Relaxed structures from a DFT study of an adlayer of OH on Ir(211)

They can include metastable forms and reference structures, such as a clean host or a free molecule. Learned potentials proposed many of the starting structures, and made any amorphous part.

A slab (HIr72O), relaxed in rev-vdW-DF2 with the first 36 atoms held:
74
Lattice="10.5678 0 0 -2.1136 10.3543 0 0 0 25" pbc="T T F"
Ir 9.511 0.863 6
Ir 7.397 2.589 6
Ir 5.284 4.314 6
Ir 3.17 6.04 6
Ir 1.057 7.766 6
Ir -1.057 9.492 6
Ir 3.523 0 6.788
Ir 1.409 1.726 6.788
Ir -0.705 3.451 6.788
Ir 7.75 5.177 6.788
Ir 5.636 6.903 6.788
Ir 3.523 8.629 6.788
Ir 5.988 0.863 7.575
Ir 3.875 2.589 7.575
Ir 1.761 4.314 7.575
Ir -0.352 6.04 7.575
Ir 8.102 7.766 7.575
Ir 5.988 9.492 7.575
Ir 0 0 8.363
Ir 8.454 1.726 8.363
Ir 6.341 3.451 8.363
Ir 4.227 5.177 8.363
Ir 2.114 6.903 8.363
Ir 0 8.629 8.363
Ir 2.466 0.863 9.151
Ir 0.352 2.589 9.151
Ir 8.806 4.314 9.151
Ir 6.693 6.04 9.151
Ir 4.579 7.766 9.151
Ir 2.466 9.492 9.151
Ir 7.045 0 9.938
Ir 4.932 1.726 9.938
Ir 2.818 3.451 9.938
Ir 0.705 5.177 9.938
Ir -1.409 6.903 9.938
Ir 7.045 8.629 9.938
Ir 9.494 0.844 10.718
Ir 7.386 2.565 10.718
Ir 5.271 4.298 10.716
Ir 3.15 6.024 10.718
Ir 1.041 7.745 10.718
Ir -1.072 9.473 10.718
Ir 1.387 1.7 11.455
Ir 9.846 3.426 11.454
Ir 7.729 5.15 11.458
Ir 5.614 6.877 11.458
Ir 3.502 8.607 11.454
Ir 1.389 10.328 11.455
Ir 3.878 2.592 12.248
Ir 5.975 0.887 12.282
Ir 1.788 4.306 12.282
Ir -0.341 6.043 12.256
Ir 8.108 7.773 12.258
Ir 5.989 9.504 12.256
Ir 8.462 1.73 13.148
Ir 6.344 3.454 13.135
Ir 4.229 5.18 13.135
Ir 2.116 6.912 13.148
Ir 10.565 0.001 13.152
Ir 0.001 8.626 13.152
Ir 2.435 0.826 13.768
Ir 0.346 2.574 13.773
Ir 8.794 4.305 13.775
Ir 6.689 6.035 13.78
Ir 4.572 7.752 13.776
Ir 2.452 9.483 13.773
Ir 4.911 1.649 14.542
Ir 2.747 3.416 14.542
Ir 0.639 5.104 14.5
Ir 9.111 6.826 14.501
Ir 6.98 8.566 14.501
Ir 4.873 10.275 14.5
O 4.049 2.802 16.08
H 4.646 3.534 16.334

A slab (HIr72O), relaxed in rev-vdW-DF2 with the first 36 atoms held:
74
Lattice="10.5678 0 0 -2.1136 10.3543 0 0 0 25" pbc="T T F"
Ir 9.511 0.863 6
Ir 7.397 2.589 6
Ir 5.284 4.314 6
Ir 3.17 6.04 6
Ir 1.057 7.766 6
Ir -1.057 9.492 6
Ir 3.523 0 6.788
Ir 1.409 1.726 6.788
Ir -0.705 3.451 6.788
Ir 7.75 5.177 6.788
Ir 5.636 6.903 6.788
Ir 3.523 8.629 6.788
Ir 5.988 0.863 7.575
Ir 3.875 2.589 7.575
Ir 1.761 4.314 7.575
Ir -0.352 6.04 7.575
Ir 8.102 7.766 7.575
Ir 5.988 9.492 7.575
Ir 0 0 8.363
Ir 8.454 1.726 8.363
Ir 6.341 3.451 8.363
Ir 4.227 5.177 8.363
Ir 2.114 6.903 8.363
Ir 0 8.629 8.363
Ir 2.466 0.863 9.151
Ir 0.352 2.589 9.151
Ir 8.806 4.314 9.151
Ir 6.693 6.04 9.151
Ir 4.579 7.766 9.151
Ir 2.466 9.492 9.151
Ir 7.045 0 9.938
Ir 4.932 1.726 9.938
Ir 2.818 3.451 9.938
Ir 0.705 5.177 9.938
Ir -1.409 6.903 9.938
Ir 7.045 8.629 9.938
Ir 9.496 0.844 10.718
Ir 7.379 2.57 10.718
Ir 5.272 4.291 10.718
Ir 3.158 6.025 10.715
Ir 1.036 7.749 10.718
Ir -1.072 9.47 10.718
Ir 1.389 1.7 11.453
Ir 9.842 3.427 11.453
Ir 7.733 5.153 11.453
Ir 5.616 6.876 11.458
Ir 3.5 8.603 11.458
Ir 1.389 10.333 11.453
Ir 5.988 0.877 12.257
Ir 3.859 2.614 12.284
Ir 1.766 4.321 12.253
Ir -0.324 6.03 12.284
Ir 8.116 7.768 12.257
Ir 5.995 9.499 12.257
Ir 6.349 3.458 13.149
Ir 4.23 5.18 13.131
Ir 2.116 6.906 13.131
Ir 0.005 8.638 13.149
Ir 8.451 1.726 13.153
Ir -2.112 10.352 13.153
Ir 2.454 0.85 13.772
Ir 0.32 2.549 13.764
Ir 8.796 4.301 13.772
Ir 6.68 6.032 13.777
Ir 4.577 7.762 13.779
Ir 2.461 9.477 13.777
Ir 4.872 1.649 14.5
Ir 2.788 3.372 14.55
Ir 0.633 5.132 14.55
Ir 9.095 6.829 14.5
Ir 6.997 8.553 14.5
Ir 4.868 10.292 14.5
O 1.858 4.433 16.119
H 1.36 3.822 16.696

A slab (H4Ir72O4), relaxed in rev-vdW-DF2 with the first 36 atoms held:
80
Lattice="10.5678 0 0 -2.1136 10.3543 0 0 0 25" pbc="T T F"
Ir 9.511 0.863 6
Ir 7.397 2.589 6
Ir 5.284 4.314 6
Ir 3.17 6.04 6
Ir 1.057 7.766 6
Ir -1.057 9.492 6
Ir 3.523 0 6.788
Ir 1.409 1.726 6.788
Ir -0.705 3.451 6.788
Ir 7.75 5.177 6.788
Ir 5.636 6.903 6.788
Ir 3.523 8.629 6.788
Ir 5.988 0.863 7.575
Ir 3.875 2.589 7.575
Ir 1.761 4.314 7.575
Ir -0.352 6.04 7.575
Ir 8.102 7.766 7.575
Ir 5.988 9.492 7.575
Ir 0 0 8.363
Ir 8.454 1.726 8.363
Ir 6.341 3.451 8.363
Ir 4.227 5.177 8.363
Ir 2.114 6.903 8.363
Ir 0 8.629 8.363
Ir 2.466 0.863 9.151
Ir 0.352 2.589 9.151
Ir 8.806 4.314 9.151
Ir 6.693 6.04 9.151
Ir 4.579 7.766 9.151
Ir 2.466 9.492 9.151
Ir 7.045 0 9.938
Ir 4.932 1.726 9.938
Ir 2.818 3.451 9.938
Ir 0.705 5.177 9.938
Ir -1.409 6.903 9.938
Ir 7.045 8.629 9.938
Ir 9.492 0.846 10.71
Ir 7.377 2.565 10.71
Ir 5.27 4.293 10.713
Ir 3.151 6.023 10.71
Ir 1.036 7.742 10.71
Ir -1.07 9.47 10.713
Ir 1.392 1.702 11.462
Ir 9.846 3.431 11.454
Ir 7.733 5.161 11.455
Ir 5.619 6.879 11.462
Ir 3.506 8.608 11.454
Ir 1.392 10.338 11.455
Ir 5.999 0.881 12.294
Ir 3.871 2.607 12.297
Ir 1.781 4.312 12.279
Ir -0.342 6.059 12.294
Ir 8.098 7.784 12.297
Ir 6.008 9.49 12.279
Ir 0.011 0.015 13.133
Ir 8.462 1.74 13.126
Ir 6.36 3.47 13.13
Ir 4.238 5.192 13.133
Ir 2.121 6.917 13.126
Ir 0.02 8.647 13.13
Ir 2.444 0.845 13.775
Ir 0.335 2.558 13.764
Ir 8.797 4.311 13.758
Ir 6.671 6.022 13.775
Ir 4.562 7.735 13.764
Ir 2.456 9.488 13.758
Ir 0.617 5.155 14.539
Ir 4.845 10.332 14.539
Ir 4.968 1.629 14.559
Ir 2.769 3.46 14.585
Ir -1.373 6.806 14.559
Ir 6.997 8.637 14.585
O 4.288 2.919 16.019
O 8.518 8.1 16.017
H 4.926 3.662 16.07
H -1.411 8.843 16.065
O 1.77 4.546 16.151
O 5.994 9.717 16.152
H 8.685 0.087 16.469
H 2.348 5.271 16.463

A slab (H4Ir72O4), relaxed in rev-vdW-DF2 with the first 36 atoms held:
80
Lattice="10.5678 0 0 -2.1136 10.3543 0 0 0 25" pbc="T T F"
Ir 9.511 0.863 6
Ir 7.397 2.589 6
Ir 5.284 4.314 6
Ir 3.17 6.04 6
Ir 1.057 7.766 6
Ir -1.057 9.492 6
Ir 3.523 0 6.788
Ir 1.409 1.726 6.788
Ir -0.705 3.451 6.788
Ir 7.75 5.177 6.788
Ir 5.636 6.903 6.788
Ir 3.523 8.629 6.788
Ir 5.988 0.863 7.575
Ir 3.875 2.589 7.575
Ir 1.761 4.314 7.575
Ir -0.352 6.04 7.575
Ir 8.102 7.766 7.575
Ir 5.988 9.492 7.575
Ir 0 0 8.363
Ir 8.454 1.726 8.363
Ir 6.341 3.451 8.363
Ir 4.227 5.177 8.363
Ir 2.114 6.903 8.363
Ir 0 8.629 8.363
Ir 2.466 0.863 9.151
Ir 0.352 2.589 9.151
Ir 8.806 4.314 9.151
Ir 6.693 6.04 9.151
Ir 4.579 7.766 9.151
Ir 2.466 9.492 9.151
Ir 7.045 0 9.938
Ir 4.932 1.726 9.938
Ir 2.818 3.451 9.938
Ir 0.705 5.177 9.938
Ir -1.409 6.903 9.938
Ir 7.045 8.629 9.938
Ir 9.492 0.84 10.713
Ir 7.385 2.566 10.71
Ir 5.266 4.296 10.713
Ir 3.149 6.014 10.708
Ir 1.043 7.745 10.713
Ir -1.076 9.475 10.71
Ir 1.395 1.706 11.455
Ir 9.847 3.433 11.455
Ir 7.733 5.154 11.462
Ir 5.621 6.882 11.454
Ir 3.505 8.61 11.454
Ir 1.39 10.333 11.462
Ir 5.987 0.878 12.282
Ir 3.898 2.586 12.292
Ir 1.773 4.328 12.29
Ir -0.36 6.062 12.292
Ir 8.117 7.767 12.282
Ir 6.004 9.51 12.298
Ir 0.013 0.019 13.134
Ir 8.47 1.742 13.134
Ir 6.355 3.463 13.133
Ir 4.236 5.196 13.122
Ir 2.13 6.915 13.122
Ir 0.009 8.645 13.133
Ir 2.451 0.839 13.772
Ir 0.35 2.585 13.759
Ir 8.786 4.295 13.772
Ir 6.677 6.009 13.767
Ir 4.572 7.757 13.758
Ir 2.439 9.47 13.767
Ir 6.956 8.614 14.543
Ir 4.935 10.264 14.543
Ir 4.936 1.69 14.585
Ir 2.721 3.46 14.555
Ir 0.732 5.084 14.555
Ir 9.123 6.9 14.585
O 4.116 3.068 16.026
O 0.07 6.374 16.026
O 6.205 0.918 16.146
H 4.715 3.844 16.073
H 0.711 7.115 16.072
O 8.113 7.989 16.145
H 6.796 1.631 16.463
H 8.694 8.711 16.462

A slab (H4Ir72O4), relaxed in rev-vdW-DF2 with the first 36 atoms held:
80
Lattice="10.5678 0 0 -2.1136 10.3543 0 0 0 25" pbc="T T F"
Ir 9.511 0.863 6
Ir 7.397 2.589 6
Ir 5.284 4.314 6
Ir 3.17 6.04 6
Ir 1.057 7.766 6
Ir -1.057 9.492 6
Ir 3.523 0 6.788
Ir 1.409 1.726 6.788
Ir -0.705 3.451 6.788
Ir 7.75 5.177 6.788
Ir 5.636 6.903 6.788
Ir 3.523 8.629 6.788
Ir 5.988 0.863 7.575
Ir 3.875 2.589 7.575
Ir 1.761 4.314 7.575
Ir -0.352 6.04 7.575
Ir 8.102 7.766 7.575
Ir 5.988 9.492 7.575
Ir 0 0 8.363
Ir 8.454 1.726 8.363
Ir 6.341 3.451 8.363
Ir 4.227 5.177 8.363
Ir 2.114 6.903 8.363
Ir 0 8.629 8.363
Ir 2.466 0.863 9.151
Ir 0.352 2.589 9.151
Ir 8.806 4.314 9.151
Ir 6.693 6.04 9.151
Ir 4.579 7.766 9.151
Ir 2.466 9.492 9.151
Ir 7.045 0 9.938
Ir 4.932 1.726 9.938
Ir 2.818 3.451 9.938
Ir 0.705 5.177 9.938
Ir -1.409 6.903 9.938
Ir 7.045 8.629 9.938
Ir 9.496 0.845 10.713
Ir 7.381 2.567 10.712
Ir 5.269 4.289 10.708
Ir 3.152 6.018 10.716
Ir 1.035 7.746 10.708
Ir -1.074 9.471 10.712
Ir 1.391 1.714 11.459
Ir 9.856 3.431 11.459
Ir 7.733 5.155 11.454
Ir 5.62 6.883 11.458
Ir 3.507 8.609 11.458
Ir 1.391 10.334 11.454
Ir 6.007 0.877 12.307
Ir 3.867 2.609 12.268
Ir -0.331 6.036 12.268
Ir 8.112 7.787 12.307
Ir 5.996 9.5 12.259
Ir 1.772 4.327 12.381
Ir 0.011 0.016 13.145
Ir 8.468 1.74 13.145
Ir 6.345 3.465 13.125
Ir 4.257 5.191 13.11
Ir 2.121 6.935 13.11
Ir 0.013 8.635 13.125
Ir 2.436 0.839 13.756
Ir 0.33 2.561 13.78
Ir 8.789 4.28 13.756
Ir 6.682 6.044 13.763
Ir 4.56 7.742 13.774
Ir 2.472 9.482 13.763
Ir 4.906 1.639 14.529
Ir 9.079 6.86 14.529
Ir 2.894 3.356 14.588
Ir 0.596 5.233 14.588
Ir 7.047 8.557 14.557
Ir 4.862 10.342 14.557
H 2.885 5.69 15.598
O 2.279 4.949 15.832
O 6.215 9.77 16.059
O 4.001 2.507 16.206
O -0.457 6.148 16.206
H 8.936 0.159 16.251
H 4.558 3.201 16.612
H 0.112 6.833 16.611

A slab (H4Ir72O4), relaxed in rev-vdW-DF2 with the first 36 atoms held:
80
Lattice="10.5678 0 0 -2.1136 10.3543 0 0 0 25" pbc="T T F"
Ir 9.511 0.863 6
Ir 7.397 2.589 6
Ir 5.284 4.314 6
Ir 3.17 6.04 6
Ir 1.057 7.766 6
Ir -1.057 9.492 6
Ir 3.523 0 6.788
Ir 1.409 1.726 6.788
Ir -0.705 3.451 6.788
Ir 7.75 5.177 6.788
Ir 5.636 6.903 6.788
Ir 3.523 8.629 6.788
Ir 5.988 0.863 7.575
Ir 3.875 2.589 7.575
Ir 1.761 4.314 7.575
Ir -0.352 6.04 7.575
Ir 8.102 7.766 7.575
Ir 5.988 9.492 7.575
Ir 0 0 8.363
Ir 8.454 1.726 8.363
Ir 6.341 3.451 8.363
Ir 4.227 5.177 8.363
Ir 2.114 6.903 8.363
Ir 0 8.629 8.363
Ir 2.466 0.863 9.151
Ir 0.352 2.589 9.151
Ir 8.806 4.314 9.151
Ir 6.693 6.04 9.151
Ir 4.579 7.766 9.151
Ir 2.466 9.492 9.151
Ir 7.045 0 9.938
Ir 4.932 1.726 9.938
Ir 2.818 3.451 9.938
Ir 0.705 5.177 9.938
Ir -1.409 6.903 9.938
Ir 7.045 8.629 9.938
Ir 9.492 0.846 10.711
Ir 7.377 2.564 10.71
Ir 5.27 4.293 10.713
Ir 3.151 6.024 10.711
Ir 1.036 7.742 10.711
Ir -1.07 9.47 10.713
Ir 1.393 1.703 11.462
Ir 9.848 3.432 11.454
Ir 7.732 5.161 11.456
Ir 5.619 6.88 11.461
Ir 3.506 8.61 11.453
Ir 1.393 10.338 11.456
Ir 6.002 0.879 12.298
Ir 3.873 2.606 12.297
Ir 1.781 4.314 12.279
Ir -0.343 6.06 12.297
Ir 8.099 7.784 12.297
Ir 6.01 9.491 12.285
Ir 0.011 0.015 13.131
Ir 8.464 1.744 13.122
Ir 6.36 3.469 13.131
Ir 4.237 5.192 13.133
Ir 2.121 6.918 13.129
Ir 0.018 8.649 13.135
Ir 2.444 0.846 13.774
Ir 0.336 2.559 13.764
Ir 8.798 4.31 13.758
Ir 6.671 6.02 13.773
Ir 4.557 7.735 13.763
Ir 2.453 9.488 13.758
Ir 0.617 5.157 14.54
Ir 4.843 10.327 14.546
Ir 4.967 1.628 14.558
Ir 2.774 3.456 14.585
Ir -1.377 6.812 14.558
Ir 6.995 8.623 14.583
O 4.285 2.911 16.027
H 4.927 3.65 16.082
O 1.774 4.546 16.149
O 8.427 7.997 16.068
H -1.544 8.756 16.234
O 6.02 9.733 16.157
H 2.354 5.272 16.454
H 5.535 9.094 16.714

A slab (H6Ir72O6), relaxed in rev-vdW-DF2 with the first 36 atoms held:
84
Lattice="10.5678 0 0 -2.1136 10.3543 0 0 0 25" pbc="T T F"
Ir 9.511 0.863 6
Ir 7.397 2.589 6
Ir 5.284 4.314 6
Ir 3.17 6.04 6
Ir 1.057 7.766 6
Ir -1.057 9.492 6
Ir 3.523 0 6.788
Ir 1.409 1.726 6.788
Ir -0.705 3.451 6.788
Ir 7.75 5.177 6.788
Ir 5.636 6.903 6.788
Ir 3.523 8.629 6.788
Ir 5.988 0.863 7.575
Ir 3.875 2.589 7.575
Ir 1.761 4.314 7.575
Ir -0.352 6.04 7.575
Ir 8.102 7.766 7.575
Ir 5.988 9.492 7.575
Ir 0 0 8.363
Ir 8.454 1.726 8.363
Ir 6.341 3.451 8.363
Ir 4.227 5.177 8.363
Ir 2.114 6.903 8.363
Ir 0 8.629 8.363
Ir 2.466 0.863 9.151
Ir 0.352 2.589 9.151
Ir 8.806 4.314 9.151
Ir 6.693 6.04 9.151
Ir 4.579 7.766 9.151
Ir 2.466 9.492 9.151
Ir 7.045 0 9.938
Ir 4.932 1.726 9.938
Ir 2.818 3.451 9.938
Ir 0.705 5.177 9.938
Ir -1.409 6.903 9.938
Ir 7.045 8.629 9.938
Ir 9.493 0.841 10.711
Ir 7.378 2.564 10.691
Ir 5.266 4.293 10.711
Ir 3.151 6.016 10.691
Ir 1.039 7.744 10.711
Ir -1.077 9.467 10.69
Ir 1.397 1.708 11.456
Ir 9.849 3.436 11.456
Ir 7.738 5.16 11.457
Ir 5.622 6.887 11.457
Ir 3.51 8.611 11.456
Ir 1.395 10.339 11.456
Ir 5.995 0.872 12.276
Ir 1.768 4.323 12.276
Ir 8.109 7.774 12.276
Ir 3.892 2.61 12.36
Ir -0.335 6.061 12.361
Ir 6.006 9.513 12.361
Ir 0.032 0.009 13.094
Ir 8.457 1.759 13.094
Ir 6.373 3.461 13.093
Ir 4.23 5.21 13.093
Ir 2.145 6.912 13.094
Ir 0.003 8.662 13.094
Ir 0.337 2.57 13.745
Ir 6.678 6.021 13.745
Ir 2.45 9.472 13.745
Ir 2.445 0.836 13.764
Ir 8.785 4.287 13.765
Ir 4.558 7.739 13.764
Ir 6.974 0.018 14.597
Ir 4.963 1.66 14.597
Ir 2.747 3.468 14.596
Ir 0.737 5.111 14.597
Ir 9.088 6.921 14.597
Ir 7.077 8.562 14.596
H 9.279 0.579 15.488
H 5.053 4.031 15.488
H 0.824 7.481 15.49
O 4.459 3.304 15.798
O 0.23 6.753 15.799
O 6.571 10.206 15.798
O 5.827 0.666 16.25
O 1.602 4.118 16.25
O 7.941 7.57 16.251
H 6.341 1.297 16.795
H 2.116 4.749 16.795
H 8.456 8.201 16.796

A slab (H6Ir72O6), relaxed in rev-vdW-DF2 with the first 36 atoms held:
84
Lattice="10.5678 0 0 -2.1136 10.3543 0 0 0 25" pbc="T T F"
Ir 9.511 0.863 6
Ir 7.397 2.589 6
Ir 5.284 4.314 6
Ir 3.17 6.04 6
Ir 1.057 7.766 6
Ir -1.057 9.492 6
Ir 3.523 0 6.788
Ir 1.409 1.726 6.788
Ir -0.705 3.451 6.788
Ir 7.75 5.177 6.788
Ir 5.636 6.903 6.788
Ir 3.523 8.629 6.788
Ir 5.988 0.863 7.575
Ir 3.875 2.589 7.575
Ir 1.761 4.314 7.575
Ir -0.352 6.04 7.575
Ir 8.102 7.766 7.575
Ir 5.988 9.492 7.575
Ir 0 0 8.363
Ir 8.454 1.726 8.363
Ir 6.341 3.451 8.363
Ir 4.227 5.177 8.363
Ir 2.114 6.903 8.363
Ir 0 8.629 8.363
Ir 2.466 0.863 9.151
Ir 0.352 2.589 9.151
Ir 8.806 4.314 9.151
Ir 6.693 6.04 9.151
Ir 4.579 7.766 9.151
Ir 2.466 9.492 9.151
Ir 7.045 0 9.938
Ir 4.932 1.726 9.938
Ir 2.818 3.451 9.938
Ir 0.705 5.177 9.938
Ir -1.409 6.903 9.938
Ir 7.045 8.629 9.938
Ir 9.491 0.838 10.715
Ir 7.378 2.566 10.715
Ir 5.265 4.294 10.714
Ir 3.154 6.017 10.714
Ir 1.036 7.741 10.716
Ir -1.079 9.465 10.717
Ir 1.391 1.704 11.456
Ir 9.847 3.431 11.459
Ir 7.734 5.16 11.46
Ir 5.625 6.888 11.455
Ir 3.506 8.609 11.459
Ir 1.39 10.332 11.457
Ir 6 0.88 12.296
Ir 3.884 2.606 12.296
Ir 1.778 4.324 12.294
Ir -0.342 6.057 12.302
Ir 8.113 7.781 12.308
Ir 5.999 9.506 12.302
Ir 0.012 0.016 13.118
Ir 8.469 1.744 13.113
Ir 6.357 3.471 13.113
Ir 4.249 5.204 13.115
Ir 2.127 6.921 13.113
Ir 0.012 8.645 13.115
Ir 2.461 0.865 13.77
Ir 0.355 2.583 13.769
Ir 8.812 4.319 13.77
Ir 6.701 6.056 13.777
Ir 4.585 7.768 13.772
Ir 2.464 9.497 13.765
Ir 2.791 3.413 14.545
Ir 4.863 1.663 14.559
Ir 0.667 5.093 14.557
Ir 9.126 6.836 14.585
Ir 6.987 8.586 14.587
Ir 4.864 10.308 14.559
H 3.91 4.769 16.288
O 7.314 0.373 16.406
O 5.212 2.047 16.418
O 3.291 4.016 16.395
O 0.985 5.488 16.417
O -1.041 7.215 16.39
O 7.284 9.062 16.39
H 6.668 1.048 16.748
H 4.564 2.729 16.743
H 1.786 4.992 16.739
H -0.253 6.688 16.701
H 6.62 9.741 16.696

A slab (H6Ir72O6), relaxed in rev-vdW-DF2 with the first 36 atoms held:
84
Lattice="10.5678 0 0 -2.1136 10.3543 0 0 0 25" pbc="T T F"
Ir 9.511 0.863 6
Ir 7.397 2.589 6
Ir 5.284 4.314 6
Ir 3.17 6.04 6
Ir 1.057 7.766 6
Ir -1.057 9.492 6
Ir 3.523 0 6.788
Ir 1.409 1.726 6.788
Ir -0.705 3.451 6.788
Ir 7.75 5.177 6.788
Ir 5.636 6.903 6.788
Ir 3.523 8.629 6.788
Ir 5.988 0.863 7.575
Ir 3.875 2.589 7.575
Ir 1.761 4.314 7.575
Ir -0.352 6.04 7.575
Ir 8.102 7.766 7.575
Ir 5.988 9.492 7.575
Ir 0 0 8.363
Ir 8.454 1.726 8.363
Ir 6.341 3.451 8.363
Ir 4.227 5.177 8.363
Ir 2.114 6.903 8.363
Ir 0 8.629 8.363
Ir 2.466 0.863 9.151
Ir 0.352 2.589 9.151
Ir 8.806 4.314 9.151
Ir 6.693 6.04 9.151
Ir 4.579 7.766 9.151
Ir 2.466 9.492 9.151
Ir 7.045 0 9.938
Ir 4.932 1.726 9.938
Ir 2.818 3.451 9.938
Ir 0.705 5.177 9.938
Ir -1.409 6.903 9.938
Ir 7.045 8.629 9.938
Ir 9.493 0.84 10.711
Ir 7.377 2.563 10.691
Ir 5.265 4.292 10.711
Ir 3.149 6.015 10.692
Ir 1.038 7.743 10.712
Ir -1.077 9.466 10.691
Ir 1.396 1.706 11.456
Ir 9.847 3.435 11.456
Ir 7.736 5.158 11.457
Ir 5.621 6.886 11.455
Ir 3.509 8.611 11.455
Ir 1.393 10.337 11.457
Ir 5.992 0.869 12.276
Ir 1.764 4.318 12.279
Ir 8.107 7.771 12.276
Ir 3.889 2.609 12.364
Ir -0.335 6.058 12.364
Ir 6.003 9.51 12.358
Ir 0.03 0.005 13.095
Ir 8.453 1.756 13.095
Ir 6.368 3.458 13.095
Ir 4.228 5.207 13.094
Ir 2.142 6.91 13.094
Ir 0.001 8.657 13.095
Ir 0.328 2.558 13.747
Ir 6.673 6.018 13.743
Ir 2.447 9.467 13.744
Ir 2.442 0.833 13.766
Ir 8.781 4.285 13.766
Ir 4.554 7.735 13.762
Ir 6.972 0.009 14.596
Ir 4.966 1.653 14.595
Ir 2.737 3.472 14.596
Ir 0.74 5.101 14.597
Ir 9.081 6.922 14.595
Ir 7.068 8.559 14.596
H 9.274 0.574 15.473
H 5.022 4.012 15.546
H 0.812 7.447 15.547
O 4.434 3.264 15.808
O 0.197 6.72 15.809
O 6.57 10.205 15.801
O 5.818 0.649 16.248
O 7.927 7.557 16.248
O 1.639 4.163 16.271
H 1.05 3.441 16.566
H 6.325 1.275 16.806
H 8.438 8.18 16.807

A slab (H6Ir72O6), relaxed in rev-vdW-DF2 with the first 36 atoms held:
84
Lattice="10.5678 0 0 -2.1136 10.3543 0 0 0 25" pbc="T T F"
Ir 9.511 0.863 6
Ir 7.397 2.589 6
Ir 5.284 4.314 6
Ir 3.17 6.04 6
Ir 1.057 7.766 6
Ir -1.057 9.492 6
Ir 3.523 0 6.788
Ir 1.409 1.726 6.788
Ir -0.705 3.451 6.788
Ir 7.75 5.177 6.788
Ir 5.636 6.903 6.788
Ir 3.523 8.629 6.788
Ir 5.988 0.863 7.575
Ir 3.875 2.589 7.575
Ir 1.761 4.314 7.575
Ir -0.352 6.04 7.575
Ir 8.102 7.766 7.575
Ir 5.988 9.492 7.575
Ir 0 0 8.363
Ir 8.454 1.726 8.363
Ir 6.341 3.451 8.363
Ir 4.227 5.177 8.363
Ir 2.114 6.903 8.363
Ir 0 8.629 8.363
Ir 2.466 0.863 9.151
Ir 0.352 2.589 9.151
Ir 8.806 4.314 9.151
Ir 6.693 6.04 9.151
Ir 4.579 7.766 9.151
Ir 2.466 9.492 9.151
Ir 7.045 0 9.938
Ir 4.932 1.726 9.938
Ir 2.818 3.451 9.938
Ir 0.705 5.177 9.938
Ir -1.409 6.903 9.938
Ir 7.045 8.629 9.938
Ir 9.494 0.841 10.692
Ir 7.378 2.568 10.711
Ir 5.265 4.299 10.703
Ir 3.155 6.017 10.712
Ir 1.046 7.74 10.698
Ir -1.07 9.472 10.707
Ir 1.409 1.693 11.486
Ir 9.847 3.431 11.453
Ir 7.735 5.162 11.458
Ir 5.625 6.886 11.456
Ir 3.508 8.619 11.453
Ir 1.394 10.342 11.479
Ir 3.878 2.572 12.283
Ir 1.782 4.333 12.308
Ir -0.354 6.055 12.275
Ir 5.995 9.499 12.284
Ir 6.001 0.886 12.365
Ir 8.115 7.778 12.352
Ir 10.553 0.023 13.055
Ir 8.477 1.737 13.091
Ir 6.352 3.485 13.106
Ir 4.249 5.185 13.133
Ir 2.131 6.915 13.133
Ir 0.034 8.622 13.062
Ir 4.569 7.747 13.742
Ir 2.434 0.815 13.824
Ir 0.332 2.603 13.757
Ir 8.788 4.304 13.765
Ir 6.678 6.012 13.768
Ir 2.463 9.452 13.766
Ir 2.743 3.433 14.542
Ir 0.693 5.103 14.544
Ir 4.86 1.772 14.588
Ir -1.361 6.865 14.594
Ir 7.002 8.661 14.6
Ir 4.977 10.285 14.602
H 7.152 2.285 15.556
O 1.991 0.098 15.687
H -1.239 9.28 15.725
O 6.556 1.548 15.833
O 8.676 8.489 15.801
O 3.722 2.601 16.211
O -0.188 6.051 16.185
H 2.035 0.829 16.333
O 5.839 9.286 16.251
H 0.374 6.767 16.547
H 4.272 3.247 16.695
H 6.346 9.915 16.805

A slab (H8Ir72O8), relaxed in rev-vdW-DF2 with the first 36 atoms held:
88
Lattice="10.5678 0 0 -2.1136 10.3543 0 0 0 25" pbc="T T F"
Ir 9.511 0.863 6
Ir 7.397 2.589 6
Ir 5.284 4.314 6
Ir 3.17 6.04 6
Ir 1.057 7.766 6
Ir -1.057 9.492 6
Ir 3.523 0 6.788
Ir 1.409 1.726 6.788
Ir -0.705 3.451 6.788
Ir 7.75 5.177 6.788
Ir 5.636 6.903 6.788
Ir 3.523 8.629 6.788
Ir 5.988 0.863 7.575
Ir 3.875 2.589 7.575
Ir 1.761 4.314 7.575
Ir -0.352 6.04 7.575
Ir 8.102 7.766 7.575
Ir 5.988 9.492 7.575
Ir 0 0 8.363
Ir 8.454 1.726 8.363
Ir 6.341 3.451 8.363
Ir 4.227 5.177 8.363
Ir 2.114 6.903 8.363
Ir 0 8.629 8.363
Ir 2.466 0.863 9.151
Ir 0.352 2.589 9.151
Ir 8.806 4.314 9.151
Ir 6.693 6.04 9.151
Ir 4.579 7.766 9.151
Ir 2.466 9.492 9.151
Ir 7.045 0 9.938
Ir 4.932 1.726 9.938
Ir 2.818 3.451 9.938
Ir 0.705 5.177 9.938
Ir -1.409 6.903 9.938
Ir 7.045 8.629 9.938
Ir 9.495 0.846 10.707
Ir 7.384 2.572 10.683
Ir 5.267 4.293 10.707
Ir 3.157 6.023 10.683
Ir 1.044 7.746 10.707
Ir -1.072 9.472 10.682
Ir 1.392 1.718 11.482
Ir 9.863 3.428 11.484
Ir 7.741 5.158 11.454
Ir 5.619 6.89 11.454
Ir 3.5 8.623 11.484
Ir 1.405 10.336 11.483
Ir 5.984 0.856 12.287
Ir 1.756 4.308 12.287
Ir 8.106 7.771 12.282
Ir 3.893 2.61 12.361
Ir -0.333 6.055 12.355
Ir 6 9.513 12.355
Ir 8.437 1.757 13.053
Ir 6.366 3.465 13.087
Ir 4.235 5.204 13.087
Ir 2.148 6.891 13.053
Ir -0.01 8.651 13.055
Ir -2.089 10.349 13.054
Ir 2.444 0.836 13.757
Ir 0.319 2.557 13.807
Ir 8.763 4.306 13.761
Ir 6.686 6.03 13.75
Ir 4.58 7.722 13.761
Ir 2.441 9.453 13.807
Ir 7.015 0.043 14.601
Ir 4.981 1.677 14.6
Ir 2.761 3.49 14.6
Ir 0.753 5.156 14.601
Ir 9.116 6.939 14.603
Ir 7.089 8.593 14.603
H 5.058 4.037 15.52
H 9.331 0.646 15.73
O -0.207 1.91 15.66
H 0.88 7.546 15.73
O 1.919 8.802 15.659
O 4.461 3.307 15.816
O 0.232 6.758 15.804
O 6.575 10.208 15.804
O 5.812 0.632 16.26
H 0.226 2.472 16.334
O 1.571 4.096 16.26
O 7.973 7.608 16.251
H 2.365 9.353 16.333
H 6.303 1.24 16.848
H 2.068 4.699 16.848
H 8.494 8.246 16.783
